Relaxed structures from a DFT study of the aqueous equilibrium [In(NH3)4(H2O)2]³⁺ + NH3 ⇌ [In(NH3)5(H2O)]³⁺ + H2O

They can include metastable forms and fragments. Learned potentials proposed many of the starting structures.

A dissolved species (17 H, 1 In, 5 N and 1 O atoms, charge +3, singlet), relaxed in B3LYP-D4 in a continuum of water:
24
pbc="F F F"
In 0.007 0.017 -0.022
N -1.733 1.194 -0.876
H -2.058 1.921 -0.232
H -1.486 1.662 -1.754
H -2.536 0.59 -1.077
N 0.831 -0.327 -2.107
H 0.568 0.424 -2.752
H 1.854 -0.383 -2.115
H 0.479 -1.202 -2.508
N 1.233 1.888 0.327
H 2.104 1.692 0.831
H 0.718 2.581 0.879
H 1.495 2.344 -0.553
N 1.579 -1.387 0.82
H 1.879 -1.103 1.758
H 1.227 -2.347 0.899
H 2.42 -1.425 0.237
N -0.951 0.082 2.036
H -1.465 -0.781 2.238
H -0.251 0.192 2.776
H -1.615 0.855 2.135
O -1.321 -1.839 -0.505
H -0.868 -2.699 -0.483
H -2.112 -1.95 0.049

A dissolved species (15 H, 1 In and 5 N atoms, charge +3, singlet), relaxed in B3LYP-D4 in a continuum of water:
21
pbc="F F F"
In 0.01 -0.006 -0.009
N 1.704 -0.506 -1.435
H 1.566 -1.42 -1.88
H 2.607 -0.542 -0.952
H 1.791 0.185 -2.187
N -1.448 -0.107 -1.684
H -2.214 -0.756 -1.474
H -1.871 0.811 -1.858
H -1.024 -0.417 -2.564
N 0.506 -1.794 1.209
H 0.299 -1.651 2.203
H 1.496 -2.052 1.139
H -0.04 -2.608 0.903
N -1.713 0.478 1.392
H -1.392 0.633 2.353
H -2.399 -0.283 1.426
H -2.216 1.323 1.104
N 0.968 1.927 0.511
H 0.481 2.711 0.062
H 1.95 1.975 0.22
H 0.943 2.098 1.522

A dissolved species (17 H, 1 In, 5 N and 1 O atoms, charge +3, singlet), relaxed in B3LYP-D4 in a continuum of water:
24
pbc="F F F"
In -0.011 0.012 -0.028
N 1.343 0.355 -1.813
H 0.973 1.077 -2.439
H 1.462 -0.493 -2.376
H 2.279 0.658 -1.527
N -1.753 -0.525 -1.371
H -2.587 -0.796 -0.839
H -2.024 0.26 -1.972
H -1.526 -1.31 -1.99
N -0.495 2.223 0.07
H 0.09 2.777 -0.564
H -1.47 2.416 -0.178
H -0.347 2.598 1.013
N 0.739 -2.117 0.195
H 1.45 -2.36 -0.502
H 1.162 -2.269 1.116
H -0.019 -2.8 0.098
N -1.202 -0.28 1.887
H -1.595 -1.224 1.952
H -0.619 -0.141 2.718
H -1.986 0.376 1.958
O 1.843 0.67 1.228
H 2.615 0.079 1.19
H 1.675 0.815 2.174

A dissolved species (17 H, 1 In, 5 N and 1 O atoms, charge +3, singlet), relaxed in B3LYP-D4 in a continuum of water:
24
pbc="F F F"
In 0.001 -0.022 -0.011
N 1.648 -0.257 -1.551
H 2.547 -0.503 -1.125
H 1.432 -0.99 -2.233
H 1.793 0.609 -2.079
N 0.07 -2.207 0.572
H -0.815 -2.526 0.978
H 0.262 -2.81 -0.235
H 0.801 -2.397 1.266
N -1.649 0.449 1.477
H -2.515 -0.056 1.265
H -1.879 1.447 1.487
H -1.382 0.195 2.434
N -1.53 -0.352 -1.651
H -2.493 -0.219 -1.326
H -1.476 -1.299 -2.038
H -1.386 0.298 -2.43
N 1.509 0.663 1.539
H 1.275 1.594 1.9
H 2.463 0.718 1.169
H 1.537 0.03 2.345
O -0.082 2.19 -0.751
H 0.705 2.732 -0.57
H -0.836 2.714 -0.432

A dissolved species with 12 outer waters (41 H, 1 In, 5 N and 13 O atoms, charge +3, singlet), relaxed in B3LYP-D4 in a continuum of water:
60
pbc="F F F"
In 0.955 0.902 -0.025
N -0.708 2.079 -1.051
H -1.207 2.657 -0.363
H -0.356 2.7 -1.783
H -1.401 1.461 -1.482
N 2.108 0.999 -1.981
H 2.471 1.937 -2.17
H 2.905 0.347 -1.981
H 1.512 0.744 -2.773
N 1.876 2.806 0.805
H 2.498 2.576 1.596
H 1.163 3.454 1.15
H 2.431 3.315 0.111
N 2.55 -0.427 0.889
H 3.098 0.092 1.587
H 2.132 -1.232 1.361
H 3.195 -0.792 0.176
N -0.341 0.683 1.818
H -0.949 -0.137 1.742
H 0.205 0.582 2.685
H -0.951 1.504 1.922
O 0.01 -1.029 -0.792
H 0.043 -1.734 -0.084
H -0.972 -0.899 -0.948
O -2.697 -3.217 0.303
H -3.26 -3.314 1.086
H -1.774 -3.219 0.644
O 1.629 -2.591 -2.398
H 1.344 -2.725 -3.315
H 0.97 -1.982 -1.99
O 1.579 -4.615 -0.52
H 1.664 -3.967 -1.259
H 2.485 -4.764 -0.207
O 3.46 1.57 2.988
H 4.188 1.839 3.567
H 2.759 1.221 3.585
O 3.96 -1.34 -1.635
H 4.764 -1.649 -2.077
H 3.222 -1.875 -2.01
O -2.617 -0.765 -0.904
H -2.806 -1.658 -0.522
H -3.021 -0.723 -1.807
O 1.314 0.49 4.351
H 1.485 -0.39 4.722
H 0.951 1.003 5.09
O 0.003 -3.024 0.989
H 0.338 -2.873 1.885
H 0.62 -3.675 0.559
O -3.924 1.326 0.229
H -3.451 0.51 -0.083
H -4.718 1.013 0.688
O -3.763 -0.245 -3.326
H -3.953 0.698 -3.092
H -3.14 -0.202 -4.067
O -2.165 3.046 1.427
H -2.603 3.791 1.863
H -2.892 2.472 1.083
O -4.335 2.269 -2.346
H -3.658 2.941 -2.519
H -4.222 2.031 -1.395
